Relaxed surfaces of Zr3Rh5 (Cmcm)

Miller indices refer to the conventional cell with roughly a = 8.7 Å, b = 7.0 Å, c = 8.6 Å. A slab's termination, or an adsorbate's site, needn't be the most stable one. Unless it was free, the lattice is the bulk crystal's, which may come from another functional.

A (111) slab (30 Rh and 18 Zr atoms), relaxed in r2SCAN:
48
Lattice="5.5922 0 0 1.205 10.2025 0 0 0 27.1314" pbc="T T F"
Rh 3.872 1.262 7.719
Zr 0.994 1.658 7.746
Rh 0.877 6.366 7.721
Rh 5.147 3.976 7.84
Zr 6.146 8.917 7.861
Rh 3.266 9.21 7.871
Rh 2.365 3.939 7.987
Zr 3.644 6.417 8.04
Zr 4.062 2.713 9.805
Rh 5.336 0.167 9.973
Zr 0.866 5.172 9.968
Rh 2.217 7.68 9.988
Rh 5.038 7.684 9.995
Rh 1.382 2.465 10.17
Zr 3.692 10.08 10.243
Rh 3.619 5.265 10.465
Rh 5.318 3.521 12.138
Zr 6.45 8.824 12.199
Rh 3.889 1.089 12.314
Rh 1.88 6.192 12.406
Rh 3.61 8.37 12.354
Rh 1.057 1.03 12.469
Zr 2.436 3.499 12.622
Zr 4.82 5.995 12.777
Zr 3.955 9.998 14.354
Zr 5.134 2.291 14.509
Rh 0.92 4.76 14.662
Rh 1.302 9.801 14.725
Rh 3.681 4.701 14.818
Rh 5.164 7.623 14.778
Zr 2.325 7.17 14.932
Rh 2.251 2.269 14.993
Rh 3.95 0.526 16.666
Zr 5.083 5.913 16.888
Rh 0.595 3.325 16.962
Rh 3.737 8.309 17.136
Rh 6.558 8.313 17.143
Zr 1.111 0.618 17.164
Rh 2.233 5.623 17.159
Zr 3.507 3.077 17.326
Rh 5.205 1.851 19.144
Zr 5.131 9.576 19.091
Rh 2.422 1.815 19.291
Rh 5.509 6.783 19.26
Zr 2.628 7.076 19.27
Zr 0.983 4.133 19.386
Rh 3.697 4.528 19.412
Rh 2.305 9.627 19.411

A (111) slab (30 Rh and 18 Zr atoms), relaxed in r2SCAN:
48
Lattice="5.5922 0 0 1.205 10.2025 0 0 0 27.1295" pbc="T T F"
Zr 4.592 2.426 7.586
Zr 0.903 5.267 7.709
Rh 6.381 10.058 7.729
Rh 1.811 2.542 7.892
Rh 2.235 7.605 7.889
Rh 5 7.508 8.038
Zr 3.588 9.984 8.008
Rh 3.653 4.997 8.063
Rh 5.424 3.526 9.777
Rh 3.867 1.123 9.895
Zr 6.362 8.787 9.948
Rh 1.052 0.987 10.102
Rh 1.786 6.073 10.068
Zr 2.511 3.448 10.245
Rh 3.422 8.402 10.224
Zr 4.659 5.971 10.35
Zr 4.096 10.024 12.113
Zr 5.196 2.285 12.193
Rh 0.949 4.735 12.346
Rh 5.283 7.54 12.36
Rh 1.442 9.799 12.445
Rh 3.742 4.648 12.528
Zr 2.385 7.139 12.625
Rh 2.267 2.259 12.723
Rh 4.098 0.609 14.406
Zr 5.184 5.931 14.504
Rh 3.827 8.422 14.601
Rh 0.535 3.272 14.684
Rh 2.287 5.53 14.77
Rh 1.028 8.335 14.783
Zr 1.168 0.583 14.937
Zr 3.474 3.047 15.017
Zr 2.91 7.099 16.779
Rh 4.147 4.668 16.906
Zr 5.058 9.623 16.884
Rh 5.312 1.881 17.027
Rh 5.783 6.997 17.062
Rh 2.498 1.744 17.235
Zr 1.207 4.284 17.181
Rh 2.145 9.544 17.352
Zr 3.981 3.086 19.122
Rh 2.57 5.562 19.092
Rh 3.916 8.073 19.066
Rh 4.553 0.326 19.238
Rh 5.335 5.465 19.241
Rh 1.189 3.012 19.4
Zr 1.074 7.803 19.421
Zr 1.772 0.442 19.544

A (110) slab (20 Rh and 12 Zr atoms), relaxed in r2SCAN:
32
Lattice="5.5922 0 0 0 8.618 0 0 0 25.9862" pbc="T T F"
Rh 2.397 2.155 7.695
Zr 5.212 2.155 7.932
Rh 5.255 4.504 8.896
Rh 5.255 8.423 8.896
Zr 2.442 4.392 9.108
Zr 2.442 8.535 9.108
Rh 1.047 2.155 10.132
Rh 3.846 2.155 10.161
Rh 3.878 6.464 10.232
Rh 1.071 6.464 10.349
Zr 5.231 0.028 11.441
Zr 5.231 4.281 11.441
Rh 2.411 0.27 11.741
Rh 2.411 4.039 11.741
Zr 2.768 6.464 12.638
Rh 0.689 2.155 12.935
Rh 0.083 6.464 13.051
Zr 3.597 2.155 13.348
Rh 3.953 4.579 14.245
Rh 3.953 8.348 14.245
Zr 1.133 4.337 14.546
Zr 1.133 8.59 14.546
Rh 5.294 2.155 15.637
Rh 2.486 2.155 15.755
Rh 2.519 6.464 15.825
Rh 5.318 6.464 15.854
Zr 3.923 0.083 16.878
Zr 3.923 4.226 16.878
Rh 1.11 0.195 17.09
Rh 1.11 4.114 17.09
Zr 1.153 6.464 18.054
Rh 3.967 6.464 18.291

A (001) slab (20 Rh and 12 Zr atoms), relaxed in r2SCAN with the first 16 atoms held:
32
Lattice="5.5922 0 0 -1.205 5.4608 0 0 0 30.3083" pbc="T T F"
Rh 2.658 0.032 11.809
Rh -0.541 2.603 11.809
Rh 2.246 2.795 11.809
Zr 4.103 5.107 11.809
Rh 0.927 1.154 13.737
Zr 3.602 1.599 13.964
Zr 0.785 3.862 13.964
Rh 3.46 4.307 14.19
Zr 0.284 0.354 16.118
Rh 2.142 2.666 16.118
Rh 4.928 2.858 16.118
Rh 1.729 5.429 16.118
Rh 3.46 4.307 18.046
Zr 3.602 1.599 18.273
Zr 0.785 3.862 18.273
Rh 0.927 1.154 18.499
Zr 0.205 0.255 7.375
Rh 2.194 2.731 7.729
Rh 4.996 2.685 7.674
Rh 1.545 5.457 7.674
Rh 3.525 4.387 9.362
Zr 3.61 1.604 9.664
Zr 0.789 3.871 9.664
Rh 0.9 1.12 9.779
Rh 2.633 0.037 20.446
Rh -0.531 2.579 20.446
Zr 4.079 5.078 20.446
Rh 2.24 2.788 20.477
Rh 0.888 1.106 22.372
Zr 3.607 1.602 22.513
Zr 0.787 3.867 22.513
Rh 3.436 4.277 22.728

A (112) slab (40 Rh and 24 Zr atoms), relaxed in r2SCAN:
64
Lattice="5.5922 0 0 2.41 13.9123 0 0 0 28.6891" pbc="T T F"
Rh 5.205 2.005 7.844
Rh 2.321 1.962 7.914
Rh 0.91 4.319 8.411
Zr 3.642 4.081 8.632
Zr 4.847 11.181 8.738
Rh 7.491 11.582 8.678
Zr 4.021 0.102 8.91
Zr 5.86 6.609 9.156
Rh 3.784 13.587 9.196
Rh 2.979 6.729 9.393
Rh 4.75 8.931 10.019
Zr 2.047 9.274 9.973
Zr 0.915 2.307 10.139
Rh 3.719 2.214 10.535
Rh 5.046 4.709 10.879
Rh 2.222 4.599 10.956
Rh 6.223 11.443 11.016
Rh 3.433 11.463 10.988
Rh 7.605 13.823 11.379
Rh 6.531 7.155 11.657
Zr 4.809 13.694 11.844
Zr 3.637 6.789 11.941
Zr 5.346 9.47 12.517
Rh 1.983 2.372 12.696
Rh 2.606 9.366 12.653
Zr 4.896 1.987 12.983
Rh 3.675 4.432 13.304
Zr 0.862 4.934 13.315
Zr 7.564 11.977 13.393
Rh 4.669 11.698 13.713
Rh 5.127 7.253 14.244
Rh 0.937 0.253 14.325
Rh 3.648 0.188 14.446
Rh 2.245 7.189 14.364
Rh 6.515 9.656 14.976
Zr 3.62 9.377 15.296
Zr 2.32 2.508 15.374
Rh 5.099 3.01 15.385
Zr 3.878 5.455 15.706
Rh 1.199 5.069 15.994
Rh 2.986 11.988 16.037
Zr 5.838 11.884 16.173
Zr 5.138 0.652 16.748
Zr 6.375 7.66 16.845
Rh 2.243 0.286 17.032
Rh 3.579 7.531 17.31
Rh 0.96 2.843 17.734
Rh 2.159 9.891 17.701
Rh 4.961 9.911 17.674
Rh 3.728 2.732 17.811
Rh 5.055 5.228 18.154
Zr 2.267 5.134 18.551
Zr 3.545 12.08 18.716
Rh 6.435 12.423 18.67
Rh 0.203 0.713 19.296
Zr 2.914 0.833 19.533
Rh 1.808 7.767 19.493
Zr 4.754 7.34 19.78
Rh 3.693 9.772 20.012
Zr 6.338 10.173 19.951
Zr 5.132 3.36 20.058
Rh 2.272 3.123 20.278
Rh 3.569 5.437 20.846
Rh 6.453 5.479 20.775

A (113) slab (50 Rh and 30 Zr atoms), relaxed in r2SCAN:
80
Lattice="5.5922 0 0 -1.9771 18.511 0 0 0 26.6583" pbc="T T F"
Zr -1.193 15.223 7.676
Zr 0.502 0.5 7.782
Rh -1.053 10.425 7.827
Rh 1.746 10.526 7.803
Rh 3.246 0.923 7.891
Zr 4.984 5.463 7.942
Rh 2.111 5.827 7.886
Rh 3.275 12.803 7.978
Rh 1.431 14.889 8.047
Zr 1.188 8.159 8.512
Rh 4.998 2.971 8.666
Zr 2.21 3.268 8.789
Rh 4.111 7.868 8.856
Rh 2.89 17.058 8.945
Rh 0.141 17.162 8.919
Zr 0.237 12.41 8.961
Zr 3.171 10.472 9.995
Rh 0.779 5.379 10.171
Rh 3.548 5.374 10.17
Zr 2.758 14.098 10.171
Rh -0.255 14.789 10.215
Rh 0.852 1.012 10.254
Rh 0.315 9.969 10.31
Zr 3.583 0.607 10.384
Rh 2.133 7.731 10.984
Zr 5.198 3.273 11.244
Zr -1.255 17.033 11.324
Rh 2.49 3.03 11.447
Zr -0.703 7.471 11.372
Rh 1.503 16.583 11.396
Rh -1.027 12.321 11.482
Rh 1.657 12.159 11.553
Zr 2.026 5.487 12.642
Rh 4.277 9.851 12.642
Rh 5.06 0.602 12.72
Rh 3.358 14.713 12.679
Rh 2.224 0.535 12.795
Zr 1.559 9.558 12.764
Zr 0.459 14.299 12.816
Rh 4.761 5.185 12.95
Rh 0.831 2.839 13.708
Zr 3.156 12.236 13.842
Rh 0.532 7.422 13.938
Rh 3.369 7.49 13.863
Zr 2.056 16.977 13.895
Zr 3.567 2.538 14.016
Rh 0.257 11.823 13.98
Rh -0.662 16.685 14.017
Rh 1.958 14.376 15.106
Rh 3.103 4.995 15.211
Rh -0.95 14.215 15.177
Zr 0.703 0.554 15.287
Zr -0.722 9.502 15.334
Rh 2.112 9.953 15.262
Zr 0.395 4.752 15.414
Rh 3.459 0.294 15.675
Zr 2.009 7.417 16.275
Rh 3.3 16.567 16.349
Rh 4.74 7.012 16.404
Rh 3.87 11.746 16.444
Rh 4.814 2.645 16.487
Rh 2.045 2.65 16.488
Zr 0.857 12.437 16.487
Zr 0.444 16.064 16.663
Rh 3.474 9.374 17.739
Rh 0.725 9.477 17.714
Zr 3.378 14.126 17.697
Rh 1.481 0.157 17.802
Zr 3.383 4.756 17.869
Rh 0.594 5.054 17.992
Zr 2.427 18.377 18.146
Rh 2.184 11.646 18.611
Zr 0.609 2.561 18.716
Rh 0.34 13.732 18.68
Rh 3.482 2.198 18.772
Rh 2.346 7.102 18.767
Rh -0.924 16.11 18.831
Zr -0.502 7.525 18.876
Rh 1.869 16.009 18.856
Zr -0.784 11.312 18.982

A (221) slab (40 Rh and 24 Zr atoms), relaxed in r2SCAN with the first 28 atoms held:
64
Lattice="5.5922 0 0 1.205 18.0804 0 0 0 26.7746" pbc="T T F"
Zr 4.103 12.835 11.098
Rh 3.846 3.726 11.313
Rh 1.041 3.668 11.497
Rh 1.453 12.718 11.466
Zr 5.172 1.292 11.863
Rh 5.314 10.542 11.953
Rh 2.255 0.941 12.219
Zr 2.397 10.191 12.309
Rh 0.937 7.815 12.675
Rh 1.729 16.845 12.706
Rh 3.723 7.757 12.858
Rh 5.314 14.217 13.117
Zr 4.671 16.729 13.074
Zr 5.172 5.4 13.164
Zr 2.397 14.299 13.61
Zr 2.898 2.97 13.701
Rh 2.255 5.482 13.657
Rh 3.846 11.942 13.916
Rh 0.248 2.853 14.069
Rh 1.041 11.884 14.1
Zr 5.172 9.508 14.466
Rh 4.109 0.677 14.556
Rh 2.255 9.157 14.822
Zr 1.192 0.326 14.912
Rh 0.524 6.981 15.309
Rh 6.529 16.031 15.278
Rh 3.723 15.972 15.461
Zr 3.466 6.864 15.677
Rh 2.324 0.28 7.741
Zr 5.092 0.149 7.958
Rh 6.607 15.718 8.049
Zr 3.713 15.866 8.463
Rh 5.206 13.451 8.828
Rh 2.42 13.468 9.002
Zr 1.024 11.22 9.383
Rh 5.19 2.198 9.491
Rh 3.892 10.856 9.478
Zr 2.363 2.032 9.747
Rh 2.177 17.67 10.042
Rh 2.034 8.727 10.236
Rh 4.969 17.702 10.166
Zr 4.873 8.481 10.436
Zr 6.398 15.232 10.566
Rh 5.22 5.964 10.686
Zr 2.354 6.048 11.033
Rh 3.502 15.418 11.08
Rh 4.067 4.28 15.695
Zr 5.215 13.651 15.742
Rh 2.35 13.734 16.088
Zr 1.171 4.467 16.208
Zr 2.696 11.218 16.339
Rh 5.535 10.972 16.539
Rh 2.6 1.996 16.609
Rh 5.392 2.029 16.732
Zr 5.206 17.667 17.028
Rh 3.677 8.842 17.297
Rh 2.379 17.5 17.284
Zr 0.954 8.479 17.392
Rh 5.149 6.23 17.773
Rh 2.363 6.248 17.946
Zr 3.856 3.833 18.312
Rh 0.962 3.981 18.725
Zr 1.272 1.47 18.816
Rh 4.04 1.338 19.034
